Relaxed structures from a DFT study of these cases:
- solid Hf(mmp)2(OtBu)2; molecular crystal, 4 formula units per primitive cell, an ordered model of a disordered crystal
- gaseous Hf(mmp)2(OtBu)2; 4 formula units per primitive cell, an ordered model of a disordered crystal

They can include metastable forms, forms that only their symmetry keeps from distorting, and reference structures, such as a clean host or a free molecule. Many lattices were held, and may come from another functional.

The crystal (HfC18H40O6), relaxed in rev-vdW-DF2 with the lattice free:
{"group": "P2_12_12_1", "cell": {"a": 9.866, "b": 10.701, "c": 21.418}, "sites": [["C", "4a", 0.0087, 0.7303, 0.4937], ["C", "4a", 0.0364, 0.7485, 0.7599], ["C", "4a", 0.058, 0.4766, 0.9], ["C", "4a", 0.0908, 0.839, 0.2455], ["C", "4a", 0.0944, 0.0584, 0.2862], ["C", "4a", 0.1115, 0.112, 0.4597], ["C", "4a", 0.1148, 0.3821, 0.7957], ["C", "4a", 0.1441, 0.5788, 0.5474], ["C", "4a", 0.1609, 0.797, 0.9347], ["C", "4a", 0.1661, 0.4075, 0.862], ["C", "4a", 0.1772, 0.9568, 0.2535], ["C", "4a", 0.185, 0.5411, 0.6139], ["C", "4a", 0.1921, 0.9287, 0.031], ["C", "4a", 0.2035, 0.5151, 0.3581], ["C", "4a", 0.2155, 0.3633, 0.1413], ["C", "4a", 0.2268, 0.0026, 0.1898], ["C", "4a", 0.235, 0.9093, 0.963], ["C", "4a", 0.2488, 0.4109, 0.6119], ["H", "4a", 0.0021, 0.3589, 0.2813], ["H", "4a", 0.0053, 0.0846, 0.2581], ["H", "4a", 0.0311, 0.1565, 0.0373], ["H", "4a", 0.0333, 0.568, 0.8791], ["H", "4a", 0.0355, 0.9207, 0.5972], ["H", "4a", 0.0454, 0.2129, 0.7098], ["H", "4a", 0.0505, 0.8124, 0.9353], ["H", "4a", 0.058, 0.0264, 0.4741], ["H", "4a", 0.0593, 0.0242, 0.3318], ["H", "4a", 0.0619, 0.8012, 0.2915], ["H", "4a", 0.0645, 0.4632, 0.7738], ["H", "4a", 0.0711, 0.2989, 0.9967], ["H", "4a", 0.0804, 0.1887, 0.4909], ["H", "4a", 0.0806, 0.136, 0.4119], ["H", "4a", 0.0812, 0.94, 0.0346], ["H", "4a", 0.0828, 0.832, 0.7812], ["H", "4a", 0.0956, 0.4932, 0.9476], ["H", "4a", 0.0959, 0.4991, 0.523], ["H", "4a", 0.0981, 0.7742, 0.4718], ["H", "4a", 0.1118, 0.6749, 0.7518], ["H", "4a", 0.1183, 0.3637, 0.1157], ["H", "4a", 0.1236, 0.5693, 0.3345], ["H", "4a", 0.1407, 0.0276, 0.1594], ["H", "4a", 0.1484, 0.767, 0.2201], ["H", "4a", 0.1565, 0.1427, 0.2936], ["H", "4a", 0.1655, 0.5933, 0.0789], ["H", "4a", 0.1679, 0.4913, 0.4054], ["H", "4a", 0.1721, 0.3415, 0.5979], ["H", "4a", 0.1834, 0.7109, 0.961], ["H", "4a", 0.1928, 0.7833, 0.8859], ["H", "4a", 0.1942, 0.3866, 0.1904], ["H", "4a", 0.1991, 0.3513, 0.7653], ["H", "4a", 0.2076, 0.9149, 0.6951], ["H", "4a", 0.2131, 0.6145, 0.1586], ["H", "4a", 0.2144, 0.0713, 0.6664], ["H", "4a", 0.2197, 0.427, 0.3323], ["H", "4a", 0.2215, 0.8485, 0.0603], ["H", "4a", 0.2304, 0.6127, 0.5192], ["H", "4a", 0.2408, 0.0133, 0.0499], ["H", "4a", 0.241, 0.7313, 0.6393], ["Hf", "4a", 0.1132, 0.1233, 0.8665], ["O", "4a", 0.0182, 0.2806, 0.8004], ["O", "4a", 0.0456, 0.6778, 0.5534], ["O", "4a", 0.065, 0.5374, 0.6505], ["O", "4a", 0.1949, 0.29, 0.8901], ["O", "4a", 0.2015, 0.0184, 0.9286], ["O", "4a", 0.2078, 0.0727, 0.7907]]}

A free molecule (18 C, 40 H, 1 Hf and 6 O atoms), relaxed in rev-vdW-DF2:
65
pbc="F F F"
H -1.053 -3.026 1.127
H -1.155 -2.244 2.742
H 0.01 -3.6 2.476
H 3.523 -0.897 -2.277
H 3.024 0.356 -1.069
H 2.411 0.44 -2.758
H 0.831 1.745 -3.748
H -0.213 3.14 -4.132
H -0.942 1.537 -3.821
H 0.849 3.627 -0.496
H 0.908 4.403 -2.109
H 1.88 2.94 -1.774
H -2.416 2.564 -2.028
H -1.678 4.169 -2.307
H -1.675 3.456 -0.669
H -1.035 2.093 3.06
H -2.646 2.868 2.989
H -1.576 2.881 1.555
H -3.399 1.787 0.141
H -4.513 1.727 1.539
H -4.097 0.228 0.653
H -3.324 -0.868 2.797
H -3.713 0.608 3.728
H -2.068 -0.083 3.802
H 3.092 -1.784 0.748
H 3.969 -1.553 2.292
H 4.15 -0.362 0.977
H 3.468 1.464 2.602
H 3.175 0.306 3.931
H 1.87 1.41 3.389
H -2.001 -3.539 -2.599
H -1.67 -2.014 -3.463
H -0.738 -3.493 -3.863
H -0.396 -4.367 -0.818
H 1.153 -3.514 -0.556
H 0.881 -4.447 -2.061
H 1.678 -1.935 3.29
H 0.484 -0.579 3.25
H 1.658 -2.307 -3.153
H 0.496 -0.929 -3.275
O -0.183 1.33 -1.302
O -1.512 0.246 1.214
O 1.602 0.454 0.952
O -0.822 -1.732 -0.988
O 0.511 -1.793 1.565
O 1.588 -1.02 -1.51
C -0.484 -2.729 2.015
C 2.71 -0.233 -1.938
C -0.135 2.224 -3.525
C 0.918 3.437 -1.578
C -1.586 3.228 -1.742
C -1.909 2.282 2.417
C -3.705 1.192 1.014
C -2.93 0.101 3.141
C 3.438 -1.035 1.477
C 2.72 0.796 3.055
C -1.207 -2.921 -3.045
C 0.404 -3.794 -1.312
C 1.215 -1.158 2.654
C 0.923 -1.694 -2.599
C -0.244 2.544 -2.028
C -2.505 0.953 1.937
C 2.25 -0.222 2.014
C -0.192 -2.538 -1.966
Hf -0.066 -0.126 -0.029

A free molecule (18 C, 40 H, 1 Hf and 6 O atoms), relaxed in rev-vdW-DF2:
65
pbc="F F F"
H -1.739 1.328 -2.504
H -1.262 2.945 -1.879
H -3.008 2.481 -1.922
H -2.722 -2.793 1.921
H -1.586 -1.509 2.503
H -0.936 -3.064 1.879
H 3.685 -0.357 1.013
H 4.336 -1.833 1.78
H 3.016 -0.916 2.569
H 2.111 -3.075 -1.059
H 3.792 -3.11 -0.449
H 3.112 -1.602 -1.132
H 1.253 -3.925 1.148
H 1.589 -3.02 2.654
H 2.89 -3.952 1.857
H 3.625 0.754 -1.012
H 4.112 2.292 -1.779
H 2.9 1.238 -2.568
H 2.445 4.242 -1.856
H 0.82 4.038 -1.148
H 1.253 3.174 -2.653
H 1.765 3.286 1.06
H 3.433 3.503 0.45
H 2.919 1.93 1.133
H -3.997 1.677 2.331
H -3.086 0.345 3.091
H -3.441 0.293 1.34
H -1.435 2.049 3.989
H -2.25 3.413 3.17
H -0.514 3.082 2.866
H -1.203 -2.192 -3.989
H -0.176 -3.12 -2.866
H -1.866 -3.637 -3.171
H -3.791 -2.101 -2.332
H -3.029 -0.678 -3.092
H -3.388 -0.664 -1.341
H -2.893 3.034 0.509
H -1.091 3.174 0.507
H -2.546 -3.33 -0.51
H -0.741 -3.274 -0.507
O 1.202 -1.291 0.689
O 1.055 1.414 -0.689
O -0.809 0.723 1.735
O -0.725 -0.807 -1.735
O -1.857 1.513 -0.478
O -1.683 -1.706 0.477
C -1.978 2.113 -1.778
C -1.738 -2.315 1.778
C 3.419 -1.248 1.601
C 2.882 -2.494 -0.529
C 2.005 -3.321 1.68
C 3.264 1.612 -1.599
C 1.633 3.519 -1.679
C 2.595 2.792 0.53
C -3.178 0.955 2.179
C -1.495 2.618 3.05
C -1.201 -2.765 -3.05
C -3.055 -1.294 -2.18
C -1.944 2.473 0.595
C -1.664 -2.669 -0.596
C 2.368 -2.079 0.856
C 2.129 2.324 -0.855
C -1.848 1.671 1.901
C -1.655 -1.861 -1.902
Hf -0.078 -0.004 0
